Relaxed structures from a DFT study of a free-standing 0.45 nm diameter [111] nanowire of Al (Fm-3m); 7 atoms per repeat

They can include metastable forms, forms that only their symmetry keeps from distorting, and reference structures, such as a clean host or a free molecule. Many lattices were held, and may come from another functional.

A wire (7 Al atoms), relaxed in PBEsol:
7
Lattice="6.908 0 0 0 14.3 0 0 -7.15 12.3842" pbc="T F F"
Al 2.506 2.854 4.723
Al 4.652 4.331 4.858
Al 2.537 5.223 6.096
Al 0.002 3.576 6.192
Al 4.381 1.926 6.283
Al 2.267 2.821 7.527
Al 4.412 4.295 7.664

A wire (7 Al atoms), relaxed in PBEsol:
7
Lattice="6.908 0 0 0 14.3 0 0 -7.15 12.3842" pbc="T F F"
Al 2.423 2.775 4.806
Al 4.485 4.375 4.806
Al 4.485 1.975 6.192
Al 0 3.575 6.192
Al 2.423 5.175 6.192
Al 2.423 2.775 7.578
Al 4.485 4.375 7.578

A wire (7 Al atoms), relaxed in r2SCAN:
7
Lattice="6.908 0 0 0 14.3 0 0 -7.15 12.3842" pbc="T F F"
Al 2.524 2.884 4.707
Al 4.687 4.306 4.87
Al 2.58 5.234 6.077
Al 0.005 3.576 6.193
Al 4.338 1.916 6.306
Al 2.231 2.843 7.514
Al 4.394 4.266 7.677
